Relaxed structures: Imma Zn2SnO4(001) [spinel (100)] on I-42m Cu2CdGeTe4(001)

1 cell of Zn2SnO4(001) on 1 of Cu2CdGeTe4(001), with [100] along [100]; the film is strained by +2.8% and −1.3% in the plane and −0.8% along its normal. The learned potential PET-MAD placed the film on the substrate, for up to three pairs of terminations. DFT then relaxed up to 6 Å on each side of the interface, with the rest of the substrate held and the rest of the film rigid, and the same atoms of each slab alone.

The interface (4 Cd, 8 Cu, 4 Ge, 48 O, 12 Sn, 16 Te and 24 Zn atoms), relaxed in r2SCAN+rVV10:
116
Lattice="6.1527 0 0 0 6.1527 0 0 0 61.44" pbc="T T F"
Cu 3.08 0.031 6.777
Te 4.927 1.585 6.818
Te 1.264 4.595 6.82
Cd 3.074 3.067 8.393
Ge 6.15 6.15 8.509
Te 1.471 1.457 10.118
Te 4.674 4.692 10.116
Cu 3.076 0 11.451
Cu 0 3.076 11.451
Te 4.527 1.626 12.791
Te 1.626 4.527 12.791
Cd 0 0 14.435
Ge 3.076 3.076 14.435
Te 1.626 1.626 16.079
Te 4.527 4.527 16.079
Cu 3.076 0 17.42
Cu 0 3.076 17.42
Te 4.702 1.45 18.76
Te 1.45 4.702 18.76
Ge 0 0 20.404
Cd 3.076 3.076 20.404
Te 1.45 1.45 22.048
Te 4.702 4.702 22.048
Cu 3.076 0 23.389
Cu 0 3.076 23.389
Te 4.529 1.628 24.718
Te 1.608 4.541 24.716
Ge 3.078 3.089 26.351
Cd 5.976 6.014 26.368
Te 1.766 1.395 27.875
Te 4.552 4.348 28.063
Cu 0.271 2.818 29.233
Zn 2.498 1.926 30.366
O 5.959 0.215 30.866
O 5.987 3.521 30.94
Zn 4.537 5.02 30.996
O 2.854 0.222 31.136
O 2.874 3.628 31.122
Zn 1.198 5.021 31.096
Zn 5.92 1.816 31.943
O 1.489 1.901 33.134
Sn 2.894 0.354 33.184
O 4.292 1.901 33.156
Sn 2.894 3.452 33.172
O 1.473 4.979 33.2
O 4.313 4.979 33.159
Zn 5.96 4.976 34.342
O 2.892 0.481 35.211
O 2.892 3.324 35.202
Zn 1.349 1.904 35.299
Zn 4.428 1.904 35.31
O 5.966 0.479 35.411
O 5.965 3.323 35.412
Zn 2.893 4.977 36.269
Sn 5.968 0.363 37.446
O 1.238 1.901 37.446
O 4.544 1.902 37.447
Sn 5.968 3.439 37.447
O 1.237 4.976 37.445
O 4.545 4.979 37.449
Zn 2.892 1.902 38.625
O 5.969 0.25 39.485
O 5.966 3.552 39.485
Zn 1.353 4.977 39.596
Zn 4.428 4.978 39.594
O 2.889 0.25 39.704
O 2.889 3.551 39.705
Zn 5.97 1.9 40.565
Sn 2.891 0.363 41.743
O 1.468 1.902 41.745
O 4.313 1.9 41.741
Sn 2.892 3.439 41.742
O 1.468 4.978 41.742
O 4.314 4.977 41.741
Zn 5.969 4.978 42.921
O 2.89 0.475 43.781
O 2.893 3.326 43.781
Zn 1.352 1.901 43.89
Zn 4.429 1.901 43.892
O 5.965 0.475 44
O 5.966 3.327 44
Zn 2.893 4.977 44.861
Sn 5.968 0.363 46.038
O 1.238 1.901 46.037
O 4.544 1.902 46.038
Sn 5.968 3.439 46.039
O 1.237 4.976 46.037
O 4.545 4.979 46.041
Zn 2.892 1.902 47.217
O 5.969 0.25 48.077
O 5.966 3.552 48.077
Zn 1.353 4.977 48.188
Zn 4.428 4.978 48.185
O 2.889 0.25 48.296
O 2.889 3.551 48.296
Zn 5.97 1.9 49.156
Sn 2.89 0.364 50.335
O 1.477 1.901 50.335
O 4.304 1.901 50.333
Sn 2.892 3.44 50.335
O 1.479 4.977 50.302
O 4.302 4.979 50.3
Zn 5.967 4.978 51.417
O 2.89 0.453 52.386
O 2.892 3.346 52.387
O 5.967 0.475 52.455
Zn 1.386 1.901 52.491
Zn 4.397 1.899 52.491
O 5.967 3.326 52.453
Zn 2.891 4.977 53.549
Sn 5.968 0.355 54.459
Sn 5.967 3.447 54.457
O 1.141 1.902 54.624
O 4.641 1.901 54.623
O 1.169 4.977 54.677
O 4.612 4.977 54.677

The strained slab of Imma Zn2SnO4(001) [spinel (100)] alone (48 O, 12 Sn and 24 Zn atoms), relaxed in r2SCAN+rVV10:
84
Lattice="6.1527 0 0 0 6.1527 0 0 0 38.4" pbc="T T F"
Zn 1.966 2.01 7.204
O 0.392 3.07 7.196
O 5.795 0.018 7.377
Zn 4.287 5.101 7.456
O 2.648 0.264 7.621
Zn 1.048 4.875 7.624
O 3.088 3.609 7.652
Zn 5.661 1.748 8.261
Sn 2.83 0.341 9.703
O 1.517 1.919 9.663
O 4.295 1.854 9.66
Sn 2.933 3.448 9.707
O 1.447 4.931 9.703
O 4.29 5.009 9.709
Zn 5.946 4.972 10.876
O 2.875 0.469 11.734
O 2.918 3.313 11.734
Zn 1.347 1.913 11.814
Zn 4.43 1.871 11.837
O 5.969 0.473 11.939
O 5.965 3.316 11.939
Zn 2.902 4.969 12.796
Sn 5.977 0.355 13.974
O 1.247 1.893 13.973
O 4.553 1.894 13.974
Sn 5.977 3.431 13.975
O 1.246 4.968 13.973
O 4.554 4.971 13.977
Zn 2.901 1.894 15.153
O 5.978 0.242 16.013
O 5.975 3.544 16.013
Zn 1.362 4.969 16.123
Zn 4.438 4.97 16.121
O 2.899 0.242 16.232
O 2.898 3.544 16.232
Zn 5.979 1.892 17.092
Sn 2.9 0.355 18.27
O 1.477 1.894 18.273
O 4.322 1.892 18.269
Sn 2.901 3.432 18.27
O 1.477 4.97 18.27
O 4.324 4.969 18.269
Zn 5.978 4.97 19.448
O 2.899 0.468 20.308
O 2.902 3.318 20.308
Zn 1.361 1.893 20.417
Zn 4.438 1.893 20.419
O 5.975 0.467 20.528
O 5.975 3.319 20.528
Zn 2.902 4.969 21.388
Sn 5.977 0.355 22.566
O 1.247 1.893 22.565
O 4.553 1.894 22.566
Sn 5.977 3.431 22.566
O 1.246 4.968 22.564
O 4.554 4.971 22.569
Zn 2.901 1.894 23.744
O 5.978 0.242 24.604
O 5.975 3.544 24.604
Zn 1.362 4.969 24.715
Zn 4.438 4.97 24.713
O 2.899 0.242 24.823
O 2.898 3.544 24.824
Zn 5.979 1.892 25.684
O 1.488 4.969 26.83
O 4.312 4.971 26.828
Sn 2.9 0.356 26.862
O 1.486 1.893 26.863
O 4.313 1.894 26.86
Sn 2.901 3.432 26.863
Zn 5.976 4.97 27.945
O 2.899 0.445 28.914
O 2.901 3.338 28.915
O 5.976 0.468 28.983
Zn 1.395 1.893 29.018
Zn 4.406 1.891 29.019
O 5.976 3.318 28.981
Zn 2.9 4.969 30.077
Sn 5.977 0.347 30.986
Sn 5.976 3.439 30.985
O 1.15 1.894 31.152
O 4.651 1.893 31.151
O 1.179 4.97 31.205
O 4.621 4.969 31.205

The interface (4 Cd, 8 Cu, 4 Ge, 48 O, 12 Sn, 16 Te and 24 Zn atoms), relaxed in r2SCAN+rVV10:
116
Lattice="6.1527 0 0 0 6.1527 0 0 0 61.44" pbc="T T F"
Cu 3.08 0.031 6.747
Te 4.927 1.585 6.787
Te 1.264 4.595 6.789
Cd 3.074 3.067 8.362
Ge 6.15 6.15 8.478
Te 1.471 1.457 10.088
Te 4.674 4.692 10.086
Cu 3.076 0 11.42
Cu 0 3.076 11.42
Te 4.527 1.626 12.761
Te 1.626 4.527 12.761
Cd 0 0 14.405
Ge 3.076 3.076 14.405
Te 1.626 1.626 16.049
Te 4.527 4.527 16.049
Cu 3.076 0 17.389
Cu 0 3.076 17.389
Te 4.702 1.45 18.73
Te 1.45 4.702 18.73
Ge 0 0 20.374
Cd 3.076 3.076 20.374
Te 1.45 1.45 22.018
Te 4.702 4.702 22.018
Cu 3.076 0 23.358
Cu 0 3.076 23.358
Te 4.536 1.623 24.695
Te 1.632 4.516 24.694
Cd 0.007 6.14 26.331
Ge 3.086 3.072 26.352
Te 1.639 1.621 27.964
Te 4.491 4.556 27.974
Cu 6.13 3.104 29.428
O 4.428 0.039 30.711
O 4.407 3.017 30.705
O 1.654 3.145 30.706
O 1.64 6.116 30.708
Sn 2.989 1.514 30.759
Sn 3.08 4.644 30.77
Zn 6.111 0 31.859
O 2.999 1.65 32.78
O 3.065 4.503 32.788
Zn 4.575 3.046 32.857
Zn 1.492 3.104 32.859
O 6.114 1.647 32.952
O 6.105 4.505 32.953
Zn 3.033 0.003 33.857
O 4.694 0.005 35
Sn 6.117 1.539 34.993
O 1.375 3.082 34.99
O 4.692 3.071 34.99
Sn 6.102 4.615 34.992
O 1.372 6.149 35
Zn 3.034 3.078 36.164
O 6.111 1.426 37.024
O 6.108 4.728 37.024
Zn 1.494 0 37.135
Zn 4.57 0.001 37.133
O 3.031 1.427 37.243
O 3.031 4.728 37.243
Zn 6.111 3.076 38.103
O 1.609 0.002 39.281
O 4.456 0 39.28
Sn 3.033 1.539 39.282
O 1.61 3.078 39.284
O 4.455 3.076 39.28
Sn 3.034 4.616 39.281
Zn 6.11 0.002 40.46
O 3.031 1.651 41.32
O 3.034 4.502 41.32
Zn 1.494 3.078 41.428
Zn 4.571 3.077 41.431
O 6.107 1.651 41.539
O 6.107 4.503 41.539
Zn 3.035 0 42.399
O 1.379 0 43.576
O 4.686 0.002 43.58
Sn 6.11 1.539 43.577
O 1.38 3.077 43.576
O 4.686 3.078 43.577
Sn 6.109 4.615 43.577
Zn 3.034 3.078 44.756
O 6.111 1.426 45.615
O 6.108 4.728 45.615
Zn 1.494 0 45.726
Zn 4.57 0.001 45.724
O 3.031 1.427 45.835
O 3.031 4.728 45.835
Zn 6.111 3.076 46.695
O 1.609 0.002 47.873
O 4.456 0 47.872
Sn 3.033 1.539 47.873
O 1.61 3.078 47.876
O 4.455 3.076 47.871
Sn 3.034 4.616 47.873
Zn 6.11 0.002 49.051
O 3.031 1.651 49.911
O 3.034 4.502 49.911
Zn 1.494 3.078 50.02
Zn 4.571 3.077 50.022
O 6.108 1.659 50.096
O 6.109 4.495 50.095
Zn 3.032 0 50.978
O 1.363 0.001 52.124
O 4.7 0.002 52.124
Sn 6.109 1.519 52.128
Sn 6.108 4.636 52.127
O 1.335 3.079 52.206
O 4.73 3.076 52.206
Zn 3.03 3.079 53.532
O 6.106 1.327 54.24
O 6.106 4.831 54.239
Zn 1.688 0.002 54.27
Zn 4.371 6.151 54.266
O 3.034 1.405 54.395
O 3.029 4.747 54.4
Zn 6.099 3.079 54.681

The strained slab of Imma Zn2SnO4(001) [spinel (100)] alone (48 O, 12 Sn and 24 Zn atoms), relaxed in r2SCAN+rVV10:
84
Lattice="6.1527 0 0 0 6.1527 0 0 0 38.4" pbc="T T F"
O 1.683 0.002 7.187
O 4.395 0.002 7.188
O 1.713 3.079 7.23
O 4.365 3.079 7.23
Sn 3.039 1.532 7.396
Sn 3.039 4.625 7.396
Zn 6.115 0.002 8.325
O 3.039 1.648 9.396
Zn 1.467 3.079 9.373
Zn 4.61 3.079 9.374
O 3.039 4.51 9.396
O 6.115 1.63 9.477
O 6.115 4.527 9.477
Zn 3.04 0.003 10.456
Sn 6.117 1.542 11.528
O 1.376 3.079 11.522
O 4.704 3.079 11.522
Sn 6.116 4.616 11.528
O 1.371 0.003 11.553
O 4.708 0.003 11.553
Zn 3.041 3.081 12.702
O 6.117 1.428 13.562
O 6.114 4.73 13.562
Zn 1.501 0.003 13.673
Zn 4.577 0.004 13.671
O 3.038 1.429 13.781
O 3.038 4.73 13.781
Zn 6.118 3.079 14.641
O 1.616 0.004 15.819
O 4.463 0.003 15.818
Sn 3.04 1.541 15.82
O 1.617 3.081 15.822
O 4.462 3.079 15.818
Sn 3.04 4.618 15.819
Zn 6.117 0.004 16.998
O 3.038 1.654 17.858
O 3.041 4.505 17.858
Zn 1.5 3.08 17.966
Zn 4.577 3.079 17.968
O 6.114 1.654 18.077
O 6.114 4.505 18.077
Zn 3.042 0.003 18.937
O 1.385 0.002 20.114
O 4.693 0.005 20.118
Sn 6.117 1.542 20.115
O 1.387 3.079 20.114
O 4.693 3.08 20.115
Sn 6.116 4.618 20.115
Zn 3.041 3.081 21.294
O 6.117 1.428 22.153
O 6.114 4.73 22.154
Zn 1.501 0.003 22.264
Zn 4.577 0.004 22.262
O 3.038 1.429 22.373
O 3.038 4.73 22.373
Zn 6.118 3.079 23.233
O 1.616 0.004 24.411
O 4.463 0.003 24.41
Sn 3.04 1.541 24.411
O 1.617 3.081 24.413
O 4.462 3.079 24.409
Sn 3.04 4.618 24.411
Zn 6.117 0.004 25.589
O 3.038 1.654 26.449
O 3.041 4.505 26.449
O 6.115 1.661 26.634
Zn 1.5 3.08 26.558
Zn 4.577 3.079 26.56
O 6.115 4.497 26.633
Zn 3.039 0.003 27.515
O 1.37 0.004 28.662
O 4.707 0.004 28.662
Sn 6.116 1.522 28.666
O 1.342 3.082 28.744
O 4.737 3.078 28.744
Sn 6.114 4.638 28.665
Zn 3.037 3.082 30.07
Zn 1.695 0.004 30.808
Zn 4.378 0.001 30.804
O 6.113 1.329 30.778
O 6.113 4.833 30.777
O 3.04 1.408 30.933
O 3.035 4.75 30.938
Zn 6.105 3.081 31.219
